Relaxed structures from a DFT study of a Si dangling bond (backed by two Si and one O) near the interface of Al2O3 on Si(001)

They can include metastable forms and reference structures, such as a clean host or a free molecule. Learned potentials proposed many of the starting structures, and made any amorphous part.

A reaction's end (Al54H4O93Si104), relaxed in r2SCAN:
255
Lattice="10.8885 0 0 0 10.8885 0 0.0498 0.3116 31.9149" pbc="T T T"
O 1.447 4.243 0.037
O 4.032 7.095 0.107
Si 8.367 2.579 0.547
Si 0.233 5.296 0.525
Si 5.103 5.922 0.53
Si 6.001 10.429 0.492
Si 7.733 8.762 0.636
Si 10.694 0.439 0.678
Si 2.56 3.189 0.693
Si 3.039 8.256 0.713
Si 6.863 1.338 1.839
Si 1.379 6.963 1.804
Si 6.801 6.973 1.838
Si 9.561 4.166 1.872
Si 9.491 9.697 1.879
Si 1.428 1.55 1.955
Si 4.102 4.342 1.98
Si 4.308 9.68 1.998
Si 5.512 2.84 3.149
Si 2.839 0.157 3.231
Si 8.202 5.591 3.161
Si 0.031 8.315 3.17
Si 8.204 0.137 3.344
Si 10.892 2.857 3.319
Si 2.704 5.661 3.308
Si 5.539 8.269 3.37
Si 6.853 4.217 4.542
Si 1.414 9.675 4.548
Si 4.153 1.54 4.597
Si 1.38 4.249 4.64
Si 9.555 6.959 4.56
Si 9.563 1.501 4.68
Si 4.102 6.959 4.671
Si 6.878 9.643 4.704
Si 5.489 5.561 5.947
Si 0.069 0.127 5.962
Si 5.487 0.16 5.987
Si 2.767 2.877 5.965
Si 8.191 2.891 5.978
Si 0.018 5.614 5.971
Si 2.745 8.338 5.979
Si 8.243 8.284 6.012
Si 1.41 1.5 7.33
Si 4.13 4.228 7.324
Si 9.557 4.246 7.339
Si 6.844 6.922 7.335
Si 1.395 6.967 7.339
Si 4.11 9.685 7.342
Si 9.606 9.668 7.34
Si 6.847 1.521 7.352
Si 2.753 0.142 8.709
Si 8.234 0.146 8.688
Si 0.031 2.862 8.684
Si 5.476 2.883 8.697
Si 2.775 5.593 8.68
Si 8.205 5.589 8.713
Si 0.054 8.325 8.711
Si 5.481 8.306 8.684
Si 4.119 1.51 10.037
Si 1.401 4.231 10.029
Si 6.865 9.666 10.037
Si 9.57 1.505 10.086
Si 6.846 4.227 10.069
Si 4.133 6.94 10.066
Si 9.565 6.981 10.052
Si 1.394 9.675 10.094
Si 5.52 0.175 11.366
Si 2.742 2.848 11.386
Si 8.175 2.854 11.441
Si 0.042 5.612 11.371
Si 5.533 5.609 11.442
Si 2.759 8.292 11.422
Si 8.208 8.319 11.438
Si 0.026 0.138 11.475
Si 4.159 4.175 12.695
Si 9.538 4.288 12.711
Si 4.181 9.684 12.675
Si 1.401 1.518 12.809
Si 6.829 1.479 12.84
Si 1.378 6.931 12.785
Si 6.901 6.963 12.856
Si 9.517 9.679 12.854
Si 2.818 5.516 14.011
Si 10.84 2.938 14.061
Si 5.525 8.418 14.106
Si 2.85 10.988 14.063
Si 5.445 2.858 14.169
Si 8.269 5.568 14.232
Si 10.872 8.272 14.171
Si 8.147 0.143 14.282
Si 4.144 6.97 15.263
Si 1.439 4.188 15.369
Si 1.43 9.672 15.373
Si 9.494 1.656 15.527
Si 6.821 4.191 15.54
Si 4.096 1.468 15.562
Si 9.592 6.938 15.691
Si 6.761 9.677 15.724
Si 0.455 0.603 16.421
Si 2.156 2.281 16.575
Si 5.679 5.899 16.649
Si 2.667 8.136 16.62
Si 0.514 5.802 16.763
Si 7.947 2.725 17.047
Si 7.966 8.093 17.035
Si 5.584 0.426 17.1
O 1.569 7.015 17.169
O 6.844 6.896 17.299
O 6.958 1.379 17.515
H 0.143 0.314 17.849
H 4.88 5.357 17.766
O 3.596 8.72 17.794
O 2.2 2.352 18.239
O 0.429 5.032 18.208
O 8.513 8.746 18.403
O 8.279 3.349 18.477
O 5.185 0.371 18.738
Al 1.07 3.625 19.249
Al 1.614 0.85 19.286
O 1.508 10.025 19.277
Al 7.021 0.884 19.412
Al 3.74 8.268 19.453
O 8.782 0.61 19.602
O 2.513 4.671 19.584
O 5.442 7.621 19.591
O 0.343 2.051 19.679
Al 1.171 6.048 19.749
O 5.436 4.696 19.824
O 7.931 5.618 19.859
Al 8.649 9.636 19.936
Al 6.268 6.162 20.024
O 2.258 7.473 20.001
Al 7.626 3.78 20.148
O 10.7 7.206 20.091
O 6.581 2.292 20.32
O 6.908 10.163 20.32
Al 4.436 0.202 20.426
Al 0.866 8.78 20.354
O 2.892 1.047 20.514
Al 9.832 1.603 20.628
Al 3.917 4.426 20.569
O 0.294 4.678 20.579
Al 9.13 6.635 20.704
O 4.287 9.393 20.709
O 10.179 9.63 20.802
Al 6.031 8.705 20.978
O 8.089 8.11 21.089
O 9.073 3.136 21.161
O 4.141 3.035 21.626
O 6.112 6.627 21.777
O 5.23 0.729 21.931
O 10.62 0.932 22.042
O 3.417 5.497 21.996
Al 2.819 1.907 22.062
Al 5.855 2.498 22.069
O 6.934 4.059 22.054
Al 10.447 4.437 22.145
O 1.387 9.212 22.11
O 9.094 5.692 22.233
O 1.532 3.116 22.377
Al 10.651 10.036 22.515
Al 4.66 6.468 22.748
O 6.227 9.137 22.744
O 7.374 1.669 22.909
Al 8.216 8.446 22.892
Al 6.677 10.93 22.914
Al 8.333 3.119 22.971
Al 2.184 4.646 22.972
O 0.73 5.606 23.057
Al 7.231 5.577 23.098
O 10.006 8.304 23.178
O 2.184 0.893 23.336
O 3.991 7.963 23.264
O 8.363 10.219 23.253
O 10.077 3.171 23.445
Al 2.437 8.77 23.409
Al 0.434 1.808 23.511
Al 10.913 6.992 23.948
O 5.3 2.731 23.968
O 5.496 5.571 23.982
O 7.664 7.148 23.959
O 10.761 10.821 24.244
O 7.959 4.349 24.309
Al 4.991 9.177 24.28
O 3.002 4.13 24.424
O 5.745 10.827 24.507
O 1.474 7.842 24.575
Al 4.763 4.207 24.707
O 3.213 9.759 24.725
Al 9.146 10.486 24.84
Al 2.157 0.446 25.09
Al 5.085 1.423 25.093
O 1.048 2.06 25.297
O 10.259 6.159 25.357
Al 8.878 5.063 25.593
Al 7.408 7.679 25.648
O 5.719 8.288 25.648
O 3.456 1.578 25.704
O 8.562 9.048 25.702
Al 2.323 3.165 25.852
O 8.569 0.613 26.188
Al 2.011 8.442 26.197
O 7.727 6.097 26.446
O 1.445 10.223 26.436
O 4.501 4.346 26.486
O 1.856 4.915 26.547
O 5.886 2.021 26.565
O 9.879 4.225 26.812
O 3.479 7.439 26.758
Al 0.289 5.747 26.913
Al 3.397 5.705 27.061
Al 7.365 1.374 27.178
O 0.809 7.523 27.182
Al 5.193 8.111 27.418
Al 8.236 9.754 27.366
O 2.739 2.896 27.736
Al 4.733 2.866 27.678
O 7.258 8.29 27.682
Al 0.416 10.863 27.742
Al 9.681 2.98 27.995
O 9.945 9.724 27.961
O 7.969 2.652 28.178
Al 7.622 6.59 28.172
O 7.059 10.89 28.216
O 10.623 1.521 28.335
O 5.662 6.544 28.265
O 4.688 9.428 28.377
O 9.445 6.887 28.528
Al 10.652 8.132 28.483
O 0.523 5.228 28.681
O 4.437 1.355 28.773
O 3.322 5.282 28.845
Al 2.708 1.544 28.95
Al 1.913 4.196 28.875
O 1.805 10.941 28.933
O 5.606 3.778 28.957
Al 5.459 10.756 29.118
O 7.965 5.227 29.297
Al 5.007 5.402 29.416
Al 7.288 3.639 29.531
Al 9.819 5.411 29.617
O 9.912 3.517 29.684
O 1.65 2.693 29.896
O 0.574 8.579 29.887
Al 10.854 2.076 30.18
Al 1.407 9.943 30.375
O 5.706 10.918 30.838
O 0.395 0.428 31.029
O 5.527 5.556 31.035
O 7.537 3.16 31.153
O 10.293 6.018 31.167
H 8.2 8.697 31.165
H 3.428 2.876 31.531
O 2.627 9.623 31.501
O 9.786 1.986 31.882

A reaction's end (Al54H4O93Si104), relaxed in r2SCAN:
255
Lattice="10.8885 0 0 0 10.8885 0 0.0498 0.3116 31.9149" pbc="T T T"
O 4.068 7.116 0.084
Si 2.802 3.169 0.261
Si 0.295 5.343 0.417
Si 8.363 2.575 0.5
Si 5.126 5.926 0.52
Si 6.071 10.42 0.471
Si 10.681 0.451 0.612
Si 7.796 8.753 0.615
Si 3.064 8.27 0.679
Si 1.323 1.904 1.674
Si 6.879 1.347 1.819
Si 9.661 4.131 1.797
Si 1.429 6.959 1.774
Si 6.863 6.955 1.805
Si 4.045 4.331 1.897
Si 9.535 9.703 1.867
Si 4.41 9.614 1.98
H 2.384 0.82 2.132
Si 5.514 2.868 3.078
Si 8.284 5.572 3.096
Si 0.061 8.298 3.135
Si 8.229 0.14 3.318
Si 0.029 2.875 3.347
Si 2.738 5.655 3.281
Si 5.615 8.213 3.374
Si 3.069 10.878 3.392
Si 6.893 4.216 4.481
Si 9.592 6.948 4.537
Si 1.417 9.65 4.546
Si 4.225 1.593 4.609
Si 1.418 4.27 4.638
Si 9.583 1.488 4.668
Si 4.134 6.944 4.658
Si 6.917 9.642 4.687
Si 5.535 5.552 5.919
Si 0.094 0.13 5.958
Si 5.533 0.157 5.985
Si 2.79 2.888 5.965
Si 8.213 2.893 5.95
Si 0.05 5.62 5.967
Si 2.792 8.334 5.973
Si 8.279 8.278 5.992
Si 1.439 1.5 7.325
Si 6.886 1.528 7.346
Si 4.174 4.228 7.311
Si 9.579 4.247 7.321
Si 6.875 6.921 7.315
Si 1.426 6.97 7.333
Si 4.14 9.693 7.336
Si 9.637 9.66 7.33
Si 2.78 0.144 8.705
Si 8.266 0.143 8.678
Si 0.053 2.864 8.671
Si 5.505 2.881 8.693
Si 2.812 5.594 8.665
Si 8.231 5.589 8.701
Si 0.085 8.325 8.707
Si 5.512 8.304 8.671
Si 4.145 1.512 10.033
Si 1.43 4.232 10.014
Si 9.59 6.979 10.042
Si 6.892 9.666 10.027
Si 9.596 1.506 10.078
Si 6.873 4.229 10.06
Si 4.162 6.943 10.058
Si 1.42 9.677 10.089
Si 5.544 0.173 11.358
Si 2.766 2.85 11.379
Si 8.197 2.853 11.434
Si 0.068 5.61 11.359
Si 5.557 5.609 11.435
Si 2.785 8.293 11.415
Si 8.233 8.317 11.43
Si 0.05 0.139 11.468
Si 4.184 4.175 12.691
Si 9.56 4.288 12.7
Si 4.203 9.686 12.672
Si 1.422 1.52 12.803
Si 6.846 1.48 12.835
Si 1.401 6.93 12.774
Si 6.922 6.964 12.85
Si 9.538 9.681 12.846
Si 2.838 5.514 14.004
Si 10.854 2.934 14.053
Si 5.544 8.417 14.102
Si 2.873 10.995 14.06
Si 5.465 2.856 14.174
Si 8.288 5.564 14.223
Si 10.895 8.274 14.158
Si 8.16 0.14 14.275
Si 4.165 6.965 15.259
Si 1.452 4.187 15.355
Si 1.452 9.674 15.362
Si 9.505 1.652 15.519
Si 6.849 4.185 15.545
Si 4.103 1.476 15.573
Si 9.606 6.944 15.671
Si 6.768 9.684 15.723
Si 0.464 0.597 16.411
Si 2.153 2.286 16.583
Si 5.699 5.893 16.648
Si 2.687 8.136 16.612
Si 0.525 5.806 16.739
Si 7.979 8.096 17.02
Si 5.586 0.433 17.117
Si 7.968 2.711 17.065
O 1.579 7.018 17.134
O 6.861 6.9 17.276
O 6.962 1.379 17.521
H 0.135 0.304 17.834
H 4.911 5.341 17.767
O 3.607 8.709 17.794
O 2.163 2.36 18.241
O 0.43 5.036 18.173
O 8.531 8.75 18.377
O 8.329 3.326 18.488
O 5.175 0.381 18.749
Al 1.596 0.853 19.29
Al 0.989 3.634 19.27
O 1.492 10.028 19.265
Al 7.01 0.866 19.44
Al 3.739 8.245 19.456
O 8.769 0.588 19.606
O 5.437 7.592 19.605
O 0.318 2.036 19.698
O 2.429 4.658 19.651
O 5.343 4.708 19.828
Al 1.134 6.054 19.756
O 7.912 5.573 19.878
Al 8.642 9.597 19.936
O 2.243 7.469 19.988
Al 6.247 6.12 20.064
O 10.682 7.225 20.082
Al 7.684 3.744 20.179
O 6.587 2.299 20.32
O 6.907 10.126 20.304
Al 4.401 0.207 20.448
Al 0.853 8.785 20.351
O 2.855 1.049 20.532
O 0.131 4.724 20.517
Al 3.857 4.418 20.609
Al 9.817 1.552 20.654
Al 9.153 6.556 20.726
O 4.275 9.39 20.695
O 10.169 9.63 20.799
Al 6.017 8.69 20.971
O 8.1 8.065 21.082
O 9.089 3.089 21.201
O 4.106 3.013 21.651
O 6.119 6.602 21.8
O 5.256 0.716 21.915
Al 2.694 1.974 22.044
O 3.413 5.502 22.027
O 10.579 0.897 22.076
Al 5.841 2.498 22.087
O 6.94 4.042 22.062
O 1.366 9.202 22.114
O 1.468 3.254 22.242
Al 10.515 4.359 22.166
O 9.101 5.637 22.271
Al 10.609 9.997 22.525
O 6.21 9.121 22.73
Al 4.672 6.449 22.773
O 7.383 1.652 22.915
Al 8.199 8.404 22.884
Al 6.68 10.916 22.899
Al 8.335 3.108 23
Al 2.188 4.669 23.012
O 0.73 5.618 23.056
Al 7.231 5.55 23.12
O 9.99 8.281 23.179
O 8.353 10.183 23.226
O 2.06 0.982 23.333
O 3.98 7.937 23.259
Al 2.427 8.737 23.398
O 10.079 3.12 23.504
Al 0.314 1.682 23.634
O 5.334 2.747 23.976
O 5.492 5.544 24.001
Al 10.893 6.974 23.96
O 7.641 7.134 23.979
O 7.954 4.33 24.341
Al 4.972 9.185 24.251
O 10.69 10.799 24.272
O 2.982 4.046 24.428
O 5.782 10.813 24.503
O 1.462 7.836 24.586
O 3.226 9.815 24.591
Al 4.739 4.197 24.747
Al 9.068 10.471 24.839
Al 2.192 0.417 25.069
Al 5.109 1.416 25.071
O 1.003 1.97 25.399
O 10.235 6.151 25.364
O 3.47 1.533 25.597
Al 8.843 5.091 25.618
O 5.64 8.271 25.642
Al 7.342 7.684 25.663
O 8.512 9.041 25.703
Al 2.286 3.115 25.897
O 8.517 0.611 26.182
Al 1.935 8.367 26.243
O 1.468 10.164 26.416
O 4.492 4.402 26.515
O 1.79 4.899 26.484
O 7.691 6.114 26.476
O 5.856 2.023 26.572
O 3.397 7.385 26.823
O 9.849 4.282 26.871
Al 0.278 5.7 26.93
Al 3.273 5.624 27.137
Al 7.332 1.38 27.191
O 0.71 7.493 27.19
Al 5.108 8.097 27.419
Al 8.204 9.76 27.366
O 2.842 2.814 27.626
Al 4.693 2.869 27.678
O 7.187 8.315 27.657
Al 0.421 10.889 27.678
O 9.937 9.749 27.941
Al 9.659 3.006 28.009
O 7.95 2.661 28.185
Al 7.546 6.63 28.196
O 7.037 10.896 28.232
O 10.559 1.516 28.317
O 5.62 6.569 28.317
O 4.635 9.429 28.381
Al 10.605 8.155 28.499
O 9.32 7.002 28.646
O 4.445 1.362 28.842
O 0.476 5.369 28.778
Al 2.706 1.638 28.916
O 1.793 11.015 28.894
O 5.57 3.793 28.954
O 3.241 5.285 28.965
Al 5.424 10.754 29.111
O 7.921 5.228 29.281
Al 4.966 5.397 29.435
Al 7.238 3.646 29.513
Al 1.752 4.546 29.649
Al 9.719 5.479 29.62
O 9.911 3.546 29.696
O 1.587 2.733 29.853
O 0.632 8.59 29.852
Al 10.826 2.043 30.099
Al 1.454 9.973 30.311
O 5.733 10.851 30.838
O 0.394 0.419 30.989
O 5.561 5.566 31.034
O 7.499 3.193 31.148
H 8.269 8.693 31.148
O 10.196 6.075 31.194
O 1.615 4.777 31.518
O 2.63 9.658 31.505
O 9.706 1.922 31.805

A reaction's end (Al54H4O93Si104), relaxed in HSE06:
255
Lattice="10.8885 0 0 0 10.8885 0 0.0498 0.3116 31.9149" pbc="T T T"
O 1.422 4.228 0.088
O 4.015 7.092 0.132
Si 0.217 5.29 0.545
Si 5.092 5.925 0.538
Si 5.995 10.425 0.508
Si 8.365 2.582 0.554
Si 10.689 0.458 0.685
Si 2.54 3.182 0.727
Si 3.021 8.248 0.734
Si 7.725 8.767 0.669
Si 6.86 1.338 1.845
Si 1.367 6.956 1.826
Si 9.545 4.168 1.893
Si 6.786 6.976 1.857
Si 9.488 9.709 1.894
Si 1.413 1.551 1.99
Si 4.098 4.34 1.989
Si 4.296 9.678 2.009
Si 2.832 0.156 3.249
Si 5.509 2.84 3.158
Si 8.188 5.595 3.177
Si 0.024 8.32 3.184
Si 10.879 2.863 3.341
Si 2.701 5.659 3.321
Si 8.199 0.144 3.356
Si 5.529 8.274 3.385
Si 4.149 1.542 4.606
Si 6.845 4.218 4.555
Si 9.547 6.963 4.57
Si 1.41 9.675 4.563
Si 9.553 1.506 4.697
Si 1.375 4.251 4.654
Si 4.096 6.962 4.684
Si 6.873 9.648 4.713
Si 0.065 0.13 5.971
Si 5.484 0.164 5.995
Si 2.765 2.88 5.973
Si 8.184 2.896 5.991
Si 0.014 5.62 5.979
Si 5.484 5.565 5.956
Si 2.741 8.341 5.991
Si 8.239 8.289 6.019
Si 1.409 1.503 7.336
Si 4.128 4.231 7.33
Si 9.555 4.251 7.345
Si 6.842 6.926 7.34
Si 1.392 6.97 7.348
Si 4.109 9.689 7.348
Si 9.603 9.672 7.346
Si 6.844 1.524 7.361
Si 2.753 0.146 8.713
Si 8.234 0.151 8.692
Si 0.032 2.867 8.687
Si 5.474 2.889 8.703
Si 2.775 5.597 8.684
Si 8.205 5.595 8.717
Si 0.053 8.331 8.716
Si 5.481 8.311 8.687
Si 4.119 1.515 10.039
Si 1.403 4.234 10.03
Si 6.867 9.671 10.037
Si 9.572 1.51 10.087
Si 6.847 4.232 10.069
Si 4.135 6.945 10.067
Si 9.566 6.986 10.053
Si 1.396 9.68 10.096
Si 5.524 0.181 11.362
Si 2.744 2.853 11.387
Si 8.178 2.861 11.437
Si 0.047 5.618 11.367
Si 5.536 5.617 11.44
Si 2.763 8.298 11.421
Si 8.212 8.325 11.437
Si 0.031 0.145 11.474
Si 4.162 4.182 12.691
Si 9.543 4.295 12.703
Si 4.187 9.69 12.67
Si 1.405 1.523 12.811
Si 6.832 1.487 12.833
Si 1.384 6.935 12.78
Si 9.523 9.685 12.848
Si 6.905 6.969 12.852
Si 2.824 5.523 14.006
Si 10.842 2.945 14.054
Si 5.531 8.425 14.099
Si 2.862 10.997 14.057
Si 5.452 2.868 14.161
Si 8.28 5.576 14.221
Si 10.88 8.278 14.161
Si 8.153 0.151 14.269
Si 4.157 6.97 15.259
Si 1.44 4.195 15.357
Si 1.446 9.673 15.356
Si 9.501 1.659 15.515
Si 6.837 4.199 15.527
Si 4.105 1.48 15.553
Si 9.602 6.946 15.68
Si 6.772 9.688 15.709
Si 0.471 0.609 16.393
Si 2.159 2.288 16.558
Si 5.702 5.907 16.64
Si 2.677 8.136 16.61
Si 0.521 5.808 16.755
Si 7.959 2.73 17.037
Si 7.979 8.108 17.02
Si 5.603 0.438 17.083
O 1.571 7.021 17.141
O 6.857 6.917 17.275
O 6.974 1.385 17.5
H 0.164 0.319 17.823
H 4.926 5.354 17.766
O 3.591 8.71 17.796
O 2.179 2.359 18.221
O 0.443 5.046 18.204
O 8.522 8.76 18.387
O 8.287 3.347 18.467
O 5.204 0.382 18.718
Al 1.065 3.627 19.246
Al 1.613 0.855 19.28
O 1.488 10.035 19.288
Al 7.03 0.89 19.401
Al 3.73 8.265 19.454
O 8.787 0.607 19.602
O 2.5 4.667 19.606
O 5.428 7.606 19.619
O 0.347 2.052 19.684
O 5.408 4.701 19.829
Al 1.161 6.045 19.753
O 7.919 5.609 19.862
Al 8.648 9.633 19.928
O 2.244 7.475 19.998
Al 7.641 3.772 20.141
Al 6.258 6.149 20.052
O 10.691 7.201 20.096
O 6.585 2.296 20.309
O 6.911 10.166 20.305
Al 4.449 0.216 20.402
Al 0.855 8.78 20.355
O 2.904 1.057 20.493
Al 9.836 1.597 20.627
Al 3.904 4.424 20.586
O 0.278 4.673 20.572
Al 9.121 6.629 20.702
O 4.289 9.41 20.682
O 10.167 9.62 20.809
Al 6.025 8.723 20.962
O 8.077 8.104 21.081
O 9.072 3.126 21.156
O 4.14 3.029 21.634
O 6.12 6.6 21.799
O 5.236 0.73 21.913
O 10.617 0.923 22.04
O 3.415 5.49 22.016
Al 2.822 1.896 22.054
Al 5.86 2.496 22.061
O 6.937 4.049 22.053
Al 10.441 4.436 22.142
O 1.376 9.197 22.113
O 9.09 5.688 22.229
O 1.541 3.107 22.383
Al 10.645 10.028 22.518
O 6.218 9.135 22.729
Al 4.664 6.46 22.759
O 7.37 1.666 22.904
Al 8.209 8.439 22.885
Al 6.67 10.928 22.904
Al 8.332 3.115 22.962
Al 2.18 4.637 22.982
O 0.726 5.598 23.053
Al 7.229 5.569 23.098
O 9.997 8.297 23.182
O 2.177 0.876 23.319
O 3.989 7.961 23.256
O 8.351 10.21 23.252
O 10.078 3.163 23.43
Al 2.43 8.758 23.407
Al 0.438 1.802 23.499
Al 10.91 6.985 23.944
O 5.3 2.728 23.97
O 5.494 5.563 23.993
O 7.659 7.145 23.956
O 10.751 10.814 24.241
O 7.97 4.346 24.303
Al 4.984 9.173 24.272
O 2.994 4.14 24.445
O 5.731 10.822 24.489
O 1.472 7.83 24.572
Al 4.76 4.198 24.709
O 3.202 9.745 24.719
Al 9.138 10.472 24.835
Al 2.149 0.434 25.076
Al 5.086 1.418 25.087
O 1.055 2.049 25.283
O 10.274 6.144 25.356
Al 8.884 5.06 25.588
Al 7.404 7.677 25.644
O 5.716 8.29 25.643
O 3.454 1.561 25.676
O 8.562 9.037 25.695
Al 2.341 3.134 25.847
O 8.545 0.587 26.188
Al 2.012 8.436 26.192
O 7.738 6.098 26.439
O 1.449 10.219 26.439
O 4.514 4.338 26.485
O 5.88 2.001 26.569
O 1.863 4.88 26.609
O 9.878 4.22 26.81
O 3.48 7.431 26.754
Al 0.287 5.744 26.92
Al 3.421 5.699 27.063
Al 7.36 1.361 27.188
O 0.81 7.517 27.178
Al 5.202 8.111 27.417
Al 8.236 9.754 27.352
O 2.774 2.868 27.715
Al 4.747 2.862 27.688
O 7.258 8.285 27.666
Al 0.423 10.859 27.749
O 9.946 9.726 27.941
Al 9.679 2.98 27.996
O 7.97 2.644 28.175
Al 7.629 6.588 28.163
O 7.065 10.88 28.228
O 10.627 1.523 28.33
O 5.667 6.539 28.258
O 4.703 9.42 28.385
O 9.444 6.893 28.534
Al 10.649 8.137 28.472
O 0.514 5.233 28.683
O 4.449 1.352 28.793
Al 1.916 4.2 28.789
O 3.338 5.27 28.835
O 1.809 10.953 28.942
Al 2.721 1.548 28.952
O 5.622 3.778 28.961
Al 5.467 10.745 29.134
O 7.974 5.226 29.288
Al 5.017 5.399 29.417
Al 7.306 3.638 29.534
Al 9.823 5.414 29.622
O 9.906 3.513 29.681
O 1.657 2.72 29.855
O 0.562 8.613 29.868
Al 10.874 2.09 30.171
Al 1.403 9.957 30.384
O 5.71 10.902 30.853
O 0.409 0.458 31.041
O 5.517 5.574 31.038
O 7.542 3.173 31.161
O 10.294 6.007 31.177
H 8.197 8.697 31.204
O 2.597 9.609 31.525
H 3.379 2.854 31.555
O 9.787 2 31.892
